Relaxed structures from a DFT study of one N2 molecule in amorphous Al2O3

They can include metastable forms, forms that only their symmetry keeps from distorting, and reference structures, such as a clean host or a free molecule. Many lattices were held, and may come from another functional. Learned potentials proposed many of the starting structures, and made any amorphous part.

A cell of the film with one added N2 (44 Al, 2 N and 66 O atoms), relaxed in r2SCAN+rVV10:
112
Lattice="10.4265 -0.0272 -0.0919 -0.0272 10.315 0.1834 -0.0919 0.1834 10.7896" pbc="T T T"
Al 0.671 5.833 0.143
O 0.494 2.058 0.168
O 4.886 5.68 0.25
Al 2.831 9.748 0.281
O 4.405 0.391 0.445
O 9.016 9.361 0.377
Al 10.384 8.272 0.521
Al 10.061 0.521 0.808
O 8.695 1.618 0.861
Al 9.689 3.22 0.914
O 2.189 5.545 0.982
O 1.058 9.666 0.981
Al 6.627 4.676 1.051
O 9.866 6.781 1.243
Al 7.263 9.322 1.172
Al 1.988 2.651 1.344
O 5.713 8.316 1.343
O 5.837 3.072 1.534
O 8.119 3.789 1.475
Al 7.401 2.186 1.983
O 6.755 0.379 2.1
O 6.953 6.136 2.056
O 3.225 9.319 2.215
O 0.576 3.402 2.267
O 1.969 1.22 2.444
Al 8.568 6.892 2.428
Al 4.847 10.192 2.368
O 3.135 3.688 2.633
Al 2.806 5.444 2.592
O 7.978 8.569 2.614
N 9.041 4.947 2.797
O 9.991 10.278 2.79
Al 4.746 2.99 2.931
O 4.053 6.644 2.891
Al 5.764 7.207 2.893
Al 1.346 9.765 2.86
O 1.417 7.937 3.141
O 4.476 1.258 3.308
Al 8.3 10.323 3.469
O 8.235 1.87 3.599
N 9.193 4.242 3.645
Al 3.265 8.15 3.629
O 5.097 8.863 3.808
O 1.535 5.383 3.863
Al 2.857 1.141 4.014
Al 1.291 3.6 3.974
O 5.659 3.849 4.042
O 9.335 6.791 4.04
Al 0.671 6.882 4.324
O 6.643 7.01 4.469
O 2.151 9.855 4.567
O 2.487 2.579 4.901
Al 8.854 2.974 5.014
O 7.584 9.851 5.045
Al 6.301 8.621 5.138
Al 8.096 6.306 5.216
O 3.054 7.461 5.279
O 0.203 3.2 5.352
O 7.862 4.578 5.477
Al 6.041 4.328 5.62
O 0.603 7.631 5.888
Al 2.035 8.759 6.12
O 4.939 5.478 6.227
Al 8.32 0.227 6.347
O 8.406 1.967 6.33
O 8.326 7.468 6.444
Al 3.404 6.134 6.458
Al 1.708 2.758 6.59
O 2.104 4.926 6.664
O 5.962 8.45 6.84
O 3.398 9.657 6.822
O 1.443 0.987 6.942
O 6.054 3.111 6.883
O 9.722 9.683 6.944
Al 9.887 7.833 7.253
O 3.366 2.386 7.522
O 7.392 0.42 7.844
Al 3.076 0.663 7.827
Al 7.299 2.252 7.829
Al 7.19 7.547 7.847
O 3.427 7.277 7.891
Al 4.553 8.715 7.859
Al 0.984 5.024 7.999
O 7.14 5.774 7.988
O 9.91 5.938 8.007
O 1.167 8.557 7.979
Al 4.768 3.195 8.091
O 0.773 3.288 8.132
Al 0.569 10.271 8.25
O 8.553 3.209 8.748
O 8.5 8.288 8.799
O 4.557 10.236 8.795
O 4.433 4.687 8.92
Al 8.532 5.027 9.016
O 9.784 0.689 9.055
Al 2.143 7.57 9.145
O 5.894 2.3 9.163
Al 10.147 2.45 9.155
Al 5.826 5.717 9.226
O 5.688 7.576 9.215
O 2.071 0.216 9.292
O 1.914 5.712 9.37
Al 8.233 9.941 9.387
Al 5.398 0.797 9.859
O 0.691 7.631 10.197
O 7.17 5.21 10.253
O 9.899 4.67 10.401
Al 3.27 4.894 10.377
O 3.246 8.289 10.423
O 6.771 10.154 10.403
O 2.899 3.28 10.807
Al 4.827 7.647 10.806

A cell of the film with one added N2 (44 Al, 2 N and 66 O atoms), relaxed in r2SCAN+rVV10:
112
Lattice="10.4265 -0.0272 -0.0919 -0.0272 10.315 0.1834 -0.0919 0.1834 10.7896" pbc="T T T"
O 3.033 3.142 0.036
Al 0.636 5.828 0.117
O 0.537 2.048 0.151
O 4.899 5.708 0.223
Al 2.849 9.751 0.295
O 9.036 9.365 0.362
O 4.377 0.461 0.451
Al 10.375 8.255 0.552
Al 10.092 0.505 0.803
O 8.747 1.621 0.85
Al 9.728 3.206 0.901
Al 6.682 4.66 0.979
O 2.157 5.576 0.967
O 1.07 9.649 0.987
O 9.792 6.76 1.234
Al 7.261 9.345 1.16
Al 2.007 2.633 1.319
O 5.686 8.522 1.265
O 8.151 3.78 1.422
O 5.875 3.117 1.574
Al 7.438 2.169 1.949
O 6.8 0.41 2.106
O 6.885 6.032 2.13
O 3.233 9.306 2.208
O 0.6 3.395 2.253
O 2.019 1.225 2.436
Al 8.485 6.911 2.444
Al 4.908 10.105 2.352
Al 2.675 5.474 2.595
O 8.023 8.598 2.593
O 3.115 3.736 2.655
N 9.041 4.95 2.804
O 10.026 10.298 2.796
Al 4.73 3.054 2.905
Al 1.386 9.754 2.86
O 4.028 6.535 2.988
O 1.452 7.91 3.132
O 4.539 1.34 3.3
Al 5.652 6.021 3.419
Al 8.315 10.297 3.448
O 8.23 1.89 3.592
N 9.22 4.223 3.625
Al 3.373 8.158 3.641
O 5.564 4.272 3.929
O 1.454 5.368 3.882
O 4.992 9.021 3.928
Al 2.919 1.135 4.001
Al 1.318 3.569 3.965
O 9.308 6.785 4.045
Al 0.652 6.906 4.321
O 6.626 6.916 4.574
O 2.147 9.881 4.567
O 2.528 2.573 4.905
Al 8.889 2.933 4.994
O 7.598 9.813 5.02
Al 6.256 8.614 5.064
O 0.224 3.151 5.339
Al 8.147 6.289 5.281
O 3.05 7.472 5.289
O 7.848 4.544 5.452
Al 6.056 4.35 5.677
O 0.597 7.668 5.876
Al 2.039 8.794 6.097
O 4.881 5.471 6.157
Al 8.307 0.201 6.324
O 8.381 1.951 6.304
Al 3.37 6.161 6.478
O 8.356 7.48 6.464
Al 1.708 2.732 6.586
O 2.091 4.94 6.66
O 5.999 3.059 6.822
O 5.961 8.44 6.802
O 3.4 9.657 6.841
O 1.454 0.972 6.939
O 9.726 9.7 6.95
Al 9.902 7.866 7.262
O 3.348 2.388 7.541
O 7.379 0.401 7.817
Al 3.082 0.656 7.843
Al 7.279 2.224 7.804
Al 7.186 7.577 7.836
O 7.094 5.781 7.932
O 3.441 7.279 7.912
Al 4.574 8.723 7.861
Al 0.979 5.019 7.995
O 9.895 5.924 7.988
O 1.161 8.556 7.99
Al 4.747 3.202 8.093
O 0.763 3.285 8.114
Al 0.574 10.279 8.261
O 8.524 3.216 8.706
O 8.495 8.301 8.802
O 4.574 10.247 8.806
O 4.436 4.715 8.891
O 9.781 0.717 9.038
Al 8.521 5.031 8.961
O 5.888 2.326 9.141
Al 10.132 2.473 9.151
Al 5.805 5.775 9.22
Al 2.145 7.587 9.162
O 5.701 7.62 9.218
O 2.071 0.21 9.298
O 1.904 5.72 9.359
Al 8.243 9.965 9.382
Al 5.393 0.825 9.879
O 7.198 5.285 10.213
O 0.671 7.629 10.205
O 9.911 4.633 10.357
Al 3.273 4.938 10.367
O 3.247 8.287 10.434
O 6.841 10.309 10.416
Al 4.854 7.703 10.864

A cell of the film (44 Al and 66 O atoms), relaxed in r2SCAN+rVV10:
110
Lattice="10.4265 -0.0272 -0.0919 -0.0272 10.315 0.1834 -0.0919 0.1834 10.7896" pbc="T T T"
Al 0.685 5.833 0.127
O 0.509 2.09 0.191
O 4.831 5.746 0.198
Al 2.818 9.764 0.29
O 9.029 9.361 0.38
O 4.421 0.381 0.455
Al 10.395 8.259 0.596
Al 10.05 0.568 0.774
O 8.702 1.746 0.835
Al 9.711 3.319 1.029
O 2.2 5.548 0.968
O 1.051 9.689 0.982
Al 6.872 4.604 1.229
O 9.849 6.712 1.234
Al 7.295 9.291 1.184
Al 2.012 2.686 1.317
O 5.726 8.319 1.355
O 5.986 3.057 1.576
O 8.326 3.908 1.956
O 6.81 0.349 2.114
Al 7.501 2.195 2.06
O 6.96 6.138 2.068
O 3.212 9.309 2.221
O 0.632 3.499 2.259
O 1.954 1.24 2.406
Al 8.572 6.813 2.421
Al 4.846 10.164 2.386
O 3.215 3.647 2.506
Al 2.877 5.385 2.553
O 8.053 8.515 2.622
O 9.967 10.323 2.76
Al 4.772 2.936 2.869
O 4.059 6.643 2.877
Al 5.758 7.206 2.885
Al 1.324 9.798 2.856
O 1.346 7.962 3.125
O 4.439 1.238 3.311
Al 8.303 10.279 3.481
O 8.225 1.821 3.641
Al 3.236 8.122 3.607
O 5.093 8.849 3.814
O 1.663 5.411 3.855
O 9.367 6.355 3.909
Al 2.781 1.212 3.995
Al 1.114 3.718 3.971
O 5.469 3.806 4.098
Al 0.655 6.815 4.275
O 6.674 7.014 4.428
O 2.093 9.909 4.568
O 2.258 2.625 4.891
Al 8.668 3.032 4.924
O 10.288 3.571 5.019
Al 8.098 6.206 5.129
Al 6.306 8.59 5.139
O 7.592 9.817 5.055
O 7.721 4.525 5.293
O 3.007 7.472 5.271
Al 5.953 4.326 5.621
O 0.527 7.635 5.811
Al 1.985 8.773 6.085
O 4.962 5.57 6.216
Al 8.323 0.262 6.329
O 8.384 2.001 6.293
O 8.315 7.351 6.396
Al 3.402 6.15 6.457
Al 1.871 2.809 6.693
O 2.141 4.874 6.685
O 5.963 8.425 6.837
O 3.37 9.634 6.827
O 6.061 3.155 6.923
O 9.725 9.703 6.908
O 1.463 1.04 6.962
Al 9.848 7.83 7.22
O 3.448 2.362 7.525
O 7.417 0.439 7.84
Al 3.093 0.637 7.832
Al 7.328 2.268 7.821
Al 7.177 7.49 7.829
O 3.413 7.271 7.9
O 1.138 8.547 7.941
Al 4.552 8.694 7.853
Al 0.968 5.034 7.988
O 9.902 5.932 8.02
O 0.788 3.294 8.129
O 7.146 5.742 8.111
Al 4.817 3.189 8.164
Al 0.568 10.286 8.234
O 8.581 3.207 8.737
O 8.504 8.29 8.724
O 4.577 10.224 8.785
O 4.456 4.693 8.923
O 9.797 0.696 9.071
Al 8.545 5.001 9.057
Al 2.122 7.597 9.143
O 5.935 2.276 9.195
Al 10.165 2.471 9.19
O 5.714 7.579 9.227
O 2.074 0.21 9.283
O 1.889 5.732 9.358
Al 5.841 5.697 9.381
Al 8.243 9.926 9.37
Al 5.423 0.767 9.866
O 0.685 7.657 10.224
O 9.887 4.67 10.425
Al 3.268 4.923 10.355
O 7.204 5.077 10.369
O 3.235 8.325 10.411
O 6.788 10.114 10.405
O 2.887 3.29 10.731
Al 4.815 7.69 10.792

A cell of the film with one added N2 (44 Al, 2 N and 66 O atoms), relaxed in r2SCAN+rVV10:
112
Lattice="10.7622 0.0518 -0.1231 0.0518 10.4534 0.0866 -0.1231 0.0866 10.4539" pbc="T T T"
O 0.443 1.007 0.191
N 8.774 2.086 0.44
O 3.053 4.42 0.399
N 8.029 2.834 0.788
O 8.114 8.003 0.946
O 5.593 8.901 0.876
Al 9.146 9.412 0.905
O 3.006 7.189 1.014
Al 3.832 8.789 1.019
O 5.945 1.334 1.088
O 0.351 6.286 1.076
Al 7.006 4.745 1.154
Al 10.493 4.753 1.269
Al 1.053 0.162 1.524
O 2.811 10.133 1.643
O 10.678 9.372 1.866
O 8.162 10.489 1.9
Al 2.749 3.84 2.047
O 8.852 4.668 2.046
Al 6.31 10.109 2
O 0.976 3.679 2.224
O 6.646 6.166 2.315
O 3.677 2.405 2.521
O 6.006 3.884 2.475
Al 5.549 2.163 2.644
Al 7.792 7.468 2.631
Al 2.805 6.924 2.717
Al 3.286 0.691 3.001
O 3.278 5.261 3.016
O 5.031 0.343 3.099
O 1.314 1.029 3.113
O 3.945 8.193 3.069
Al 8.526 0.992 3.203
O 9.615 2.327 3.209
O 6.76 8.78 3.197
Al 10.742 8.236 3.267
O 9.249 7.499 3.49
O 7.072 1.878 3.673
Al 8.767 3.935 3.689
O 1.406 7.183 3.698
Al 0.525 2.814 3.838
Al 6.033 5.112 3.851
Al 5.359 8.25 4.056
O 10.301 4.305 4.47
O 8.527 0.134 4.723
O 2.054 3.48 4.668
O 7.5 4.624 4.738
Al 3.155 4.814 4.721
O 3.022 0.178 4.781
Al 1.25 0.268 4.798
O 5.689 6.655 4.78
O 0.583 9.154 4.822
O 4.745 4.127 4.963
Al 7.234 1.322 5.43
O 0.576 1.684 5.517
Al 1.443 7.591 5.527
O 5.473 9.023 5.638
O 5.476 1.428 5.698
O 2.694 6.123 5.772
Al 4.511 10.449 5.899
Al 10.48 5.115 6.002
O -0.002 6.805 6.113
Al 8.678 9.529 6.176
O 8.002 2.662 6.254
Al 1.576 2.895 6.32
Al 4.794 2.94 6.285
Al 6.153 7.309 6.436
O 7.913 7.947 6.404
Al 7.475 4.411 6.7
O 3.187 2.36 6.85
O 9.015 5.418 6.933
O 7.645 0.232 7.021
O 2.184 8.188 7.027
O 0.858 4.231 7.085
Al 9.455 7.274 7.154
O 9.96 9.158 7.319
O 6.587 5.889 7.421
O 5.797 3.626 7.478
Al 3.054 6.554 7.467
O 4.606 7.468 7.482
O 4.194 10.4 7.645
Al 8.197 2.148 7.94
O 1.488 0.129 8.162
Al 2.918 1.196 8.271
O 9.847 1.604 8.317
O 8.075 3.797 8.482
O 3.752 5.041 8.472
Al 4.742 8.913 8.466
Al 1.974 8.888 8.632
Al 5.689 5.05 8.741
Al 10.512 10.308 8.729
O 9.826 6.739 8.84
Al 7.452 10.184 8.79
O 1.728 2.627 8.94
O 6.91 1.382 9.033
O 6.447 8.772 8.969
Al 8.923 5.189 9.082
O 2.054 6.749 9.073
Al 3.111 3.592 9.343
O 4.056 2.067 9.39
Al 0.102 2.495 9.587
O 3.449 9.026 9.645
O 8.943 9.951 9.68
O 0.596 8.822 9.752
Al 5.698 2.219 9.991
O 10.211 4.151 10.039
O 5.12 6.531 9.984
Al 0.454 7.074 9.975
O 5.798 3.971 10.222
O 7.552 5.84 10.162
Al 3.391 6.147 10.195
Al 6.55 7.544 10.431

A cell of the film with one added N2 (44 Al, 2 N and 66 O atoms), relaxed in r2SCAN+rVV10:
112
Lattice="10.7622 0.0518 -0.1231 0.0518 10.4534 0.0866 -0.1231 0.0866 10.4539" pbc="T T T"
Al 6.595 7.78 0.181
O 0.324 0.463 0.29
O 4.914 6.965 0.25
O 3.117 4.451 0.499
Al 10.199 3.864 0.859
O 5.648 9.206 0.928
Al 9.308 9.576 0.881
O 2.491 7.262 1.014
Al 3.948 8.606 1.008
O 8.231 8.133 1.134
O 6.073 1.518 1.157
Al 6.909 4.925 1.232
O 8.577 4.189 1.703
O 2.959 10.073 1.696
Al 1.228 10.411 1.744
O 8.164 0.133 1.772
O 0.91 3.557 2.047
Al 2.678 3.858 2.09
O 10.73 9.255 2.054
Al 6.37 10.301 2.057
N 0.07 6.144 2.315
O 3.683 2.473 2.512
O 5.801 4.127 2.453
N 9.778 6.363 2.513
O 6.959 6.235 2.599
Al 5.588 2.359 2.659
Al 2.675 6.998 2.713
Al 7.928 7.702 2.843
O 4.049 8.054 2.863
Al 3.396 0.757 2.977
O 9.75 2.22 2.969
O 3.095 5.337 3.029
O 1.433 0.984 3.119
O 5.162 0.56 3.177
Al 8.521 1.071 3.163
O 6.718 8.909 3.274
O 7.266 2.259 3.521
Al 8.546 3.668 3.532
Al 0.495 2.818 3.764
Al 0.011 8.467 3.785
Al 6.05 5.165 3.914
O 1.465 7.411 3.861
Al 5.322 8.205 4.013
O 9.11 8.287 4.073
O 10.133 4.214 4.284
O 1.991 3.601 4.596
O 8.468 0.375 4.746
Al 3.153 4.899 4.729
O 3.178 0.337 4.797
Al 1.427 0.383 4.84
O 7.421 4.467 4.755
O 5.505 6.621 4.788
O 4.701 4.139 4.947
O 0.803 9.292 5.123
O 0.614 1.757 5.452
O 5.29 8.947 5.599
O 5.661 1.516 5.668
Al 1.542 7.611 5.7
Al 4.63 0.08 5.776
Al 7.449 1.396 5.844
Al 10.467 5.03 5.813
Al 8.443 9.338 5.751
O 2.753 6.125 5.906
O 0.051 6.739 5.97
Al 1.617 2.945 6.249
Al 4.852 2.968 6.236
O 7.68 7.817 6.199
Al 6.009 7.254 6.429
O 8.969 5.424 6.537
Al 7.551 4.401 6.649
O 8.268 2.696 6.662
O 3.231 2.452 6.83
Al 9.278 7.169 6.79
O 9.761 8.997 6.914
O 0.771 4.179 7.029
O 7.494 10.406 6.993
O 2.236 8.164 7.218
O 6.549 5.839 7.343
O 5.915 3.519 7.44
Al 3.139 6.508 7.615
O 4.648 7.468 7.63
O 4.3 10.483 7.626
O 9.933 1.183 8.132
O 1.616 0.307 8.28
Al 3.113 1.305 8.277
Al 10.155 9.853 8.392
Al 8.701 2.53 8.486
O 9.526 6.918 8.524
Al 4.738 8.983 8.485
O 8.042 4.227 8.658
Al 5.933 4.837 8.659
O 4.023 5.086 8.654
Al 1.991 9.078 8.686
Al 7.43 10.286 8.726
O 7.248 1.535 9.133
O 1.909 2.598 9.133
O 2.004 6.398 9.067
O 6.385 8.91 9.073
Al 0.414 1.694 9.426
O 4.299 2.15 9.361
Al 8.683 5.67 9.397
O 0.483 8.594 9.411
Al 3.277 3.629 9.481
Al 0.32 6.794 9.517
O 8.851 9.741 9.597
O 3.434 9.045 9.666
O 9.92 2.914 9.902
Al 5.931 2.284 10.039
O 5.967 4.034 10.282
O 7.213 6.197 10.255
O 10.25 5.522 10.361
Al 3.278 6.209 10.378

A cell of the film with one added N2 (44 Al, 2 N and 66 O atoms), relaxed in r2SCAN+rVV10:
112
Lattice="10.7622 0.0518 -0.1231 0.0518 10.4534 0.0866 -0.1231 0.0866 10.4539" pbc="T T T"
Al 6.676 7.518 -0.008
O 0.474 1.069 0.263
O 3.189 4.448 0.488
O 5.599 8.899 0.91
Al 9.177 9.42 0.936
O 0.183 6.298 1.024
O 2.997 7.216 1.025
O 8.109 8.049 0.964
Al 3.848 8.808 1.006
O 6.104 1.358 1.097
Al 7.028 4.77 1.221
Al 10.429 4.742 1.392
Al 1.124 0.199 1.59
O 2.89 10.21 1.579
O 10.765 9.385 1.831
O 8.206 10.491 1.923
O 8.723 4.36 1.997
Al 6.382 10.109 1.969
Al 2.816 3.864 2.12
O 1.02 3.719 2.236
O 6.71 6.158 2.417
O 3.751 2.418 2.531
O 5.944 3.919 2.459
Al 5.637 2.189 2.626
Al 2.852 6.94 2.726
Al 7.835 7.478 2.654
Al 3.4 0.712 2.985
O 3.397 5.306 3.027
O 3.892 8.304 3.05
O 5.166 0.397 3.089
O 1.45 1.07 3.101
O 9.754 2.127 3.24
O 6.761 8.752 3.194
Al 8.549 0.92 3.254
Al 0.105 8.118 3.289
O 9.348 7.509 3.383
O 7.278 2.116 3.684
Al 8.587 3.652 3.704
O 1.415 6.989 3.683
Al 0.55 2.848 3.845
Al 5.967 5.101 3.848
Al 5.327 8.248 4.001
O 10.181 4.244 4.375
O 2.056 3.637 4.649
O 0.883 9.104 4.624
Al 1.373 0.293 4.74
Al 3.182 4.944 4.742
O 5.327 6.607 4.702
O 3.14 0.205 4.761
O 7.37 4.526 4.77
O 8.237 10.466 4.787
O 4.711 4.19 5.038
Al 7.222 1.377 5.516
O 5.444 1.577 5.524
O 0.766 1.752 5.466
Al 1.417 7.569 5.544
O 5.586 9.082 5.563
Al 4.566 0.078 5.795
O 7.604 7.492 5.755
Al 10.447 5.139 5.873
O 2.643 6.162 5.855
O 10.652 6.939 5.947
Al 7.648 9.23 5.928
N 10.372 10.369 6.137
Al 1.646 3.005 6.298
Al 4.801 3.001 6.306
Al 5.962 7.043 6.336
O 8.129 2.596 6.377
Al 7.48 4.367 6.69
O 8.938 5.363 6.667
O 7.105 0.156 6.885
O 3.212 2.432 6.897
O 0.795 4.269 7.039
Al 9.107 7.118 6.959
O 2.09 8.227 7.084
N 10.419 10.14 7.225
O 4.571 7.501 7.433
O 8.654 8.772 7.448
O 5.873 3.564 7.513
O 6.566 5.854 7.462
Al 3.011 6.574 7.54
O 4.239 10.435 7.61
Al 8.361 2.298 8.119
Al 3.069 1.274 8.313
O 1.654 0.24 8.438
Al 4.828 8.952 8.428
O 10.004 1.789 8.464
O 8.121 3.954 8.515
O 3.846 5.04 8.528
Al 7.745 9.965 8.554
O 9.818 6.632 8.702
Al 2.029 8.95 8.676
Al 5.773 5.017 8.819
O 6.474 8.794 9.026
O 7.226 1.311 9.066
O 1.871 2.742 9.1
O 2.052 6.681 9.114
Al -0.077 0.095 9.232
Al 8.937 5.234 9.324
O 4.258 2.078 9.4
Al 3.312 3.6 9.471
O 3.534 8.963 9.62
Al 0.245 2.669 9.704
O 0.623 8.812 9.723
O 9.108 10.022 9.741
Al 0.389 7.049 9.892
Al 5.961 2.154 9.962
O 5.164 6.508 10.042
O 10.172 4.15 10.18
Al 3.424 6.165 10.232
O 6.016 3.911 10.262
O 7.572 5.914 10.277

A cell of the film with one added N2 (44 Al, 2 N and 66 O atoms), relaxed in r2SCAN+rVV10:
112
Lattice="10.7622 0.0518 -0.1231 0.0518 10.4534 0.0866 -0.1231 0.0866 10.4539" pbc="T T T"
Al 6.678 7.491 0.021
O 0.514 1.017 0.378
O 3.197 4.456 0.433
O 5.635 8.856 0.942
O 6.03 1.3 1.005
O 0.206 6.205 0.962
O 2.918 7.266 1
O 8.116 7.946 1.02
Al 3.878 8.788 1.077
Al 9.206 9.291 1.059
Al 6.984 4.747 1.186
Al 10.391 4.709 1.408
O 2.854 10.13 1.712
Al 1.097 0.151 1.751
O 8.662 4.327 1.943
O 8.169 10.437 1.875
Al 2.758 3.859 2.031
Al 6.378 10.088 2.008
O 10.687 9.412 2.07
O 0.989 3.64 2.191
O 5.88 3.881 2.433
O 6.657 6.108 2.382
Al 5.55 2.156 2.485
O 3.684 2.413 2.457
Al 2.619 7.007 2.7
Al 7.772 7.419 2.714
O 3.123 5.336 2.981
O 5.133 0.413 3.06
Al 3.376 0.732 3.051
O 3.939 8.121 3.054
Al 8.699 0.728 3.248
O 1.46 1.072 3.23
O 9.775 2.068 3.166
O 6.75 8.754 3.264
O 7.349 1.958 3.438
O 9.275 7.319 3.467
Al 8.613 3.515 3.553
Al 10.526 8.469 3.672
Al 0.557 2.762 3.825
O 1.274 7.23 3.751
Al 5.976 5.056 3.861
Al 5.334 8.132 4.068
O 10.165 4.212 4.211
O 9.215 9.921 4.477
O 1.979 3.567 4.715
O 7.254 4.134 4.701
Al 3.005 4.948 4.682
O 3.24 0.257 4.816
O 5.896 6.605 4.791
Al 1.495 0.348 4.924
O 4.603 4.444 5.038
O 0.932 9.209 4.956
Al 6.883 1.986 5.159
O 6.71 0.238 5.339
O 5.144 1.957 5.347
Al 4.892 0.13 5.628
O 0.654 1.692 5.601
Al 1.531 7.611 5.58
Al 10.408 5.16 5.657
O 5.215 8.805 5.666
O 2.675 6.196 5.841
O 10.718 6.943 5.901
Al 8.1 9.721 5.851
O 8.111 2.545 6.241
Al 4.621 3.254 6.335
O 8.831 5.447 6.303
Al 1.493 2.997 6.401
O 7.851 8.058 6.444
Al 6.125 7.266 6.462
Al 7.516 4.323 6.71
N 10.723 9.847 6.906
O 3.111 2.558 7.001
O 0.635 4.339 6.963
Al 9.23 7.016 6.96
O 2.22 8.204 7.152
O 8.331 0.127 7.286
N 10.242 8.914 7.288
O 4.416 0.084 7.464
O 5.87 3.645 7.457
O 6.704 5.907 7.498
Al 3.105 6.578 7.539
O 4.679 7.435 7.626
Al 8.458 2.011 7.873
Al 3.17 1.205 8.23
O 8.32 3.81 8.311
Al 4.879 9.01 8.4
O 1.724 0.198 8.479
O 10.066 1.652 8.534
O 3.851 5.035 8.457
O 9.779 6.561 8.651
Al 5.757 5.091 8.79
Al 2.108 8.894 8.757
Al 7.724 10.153 8.905
O 7.145 1.376 9.033
O 6.557 8.834 9.034
O 1.72 2.846 9.113
O 2.077 6.677 9.108
Al 8.897 5.106 9.302
O 4.188 2.125 9.379
Al 3.205 3.623 9.377
Al 0.061 10.527 9.456
O 3.625 9.036 9.65
Al 0.176 2.618 9.804
O 0.66 8.765 9.762
Al 5.888 2.196 9.923
Al 0.402 6.981 9.868
O 9.183 9.895 9.856
O 5.159 6.485 10.095
O 6.035 3.926 10.205
O 10.066 4.075 10.23
O 7.565 5.868 10.222
Al 3.415 6.189 10.272
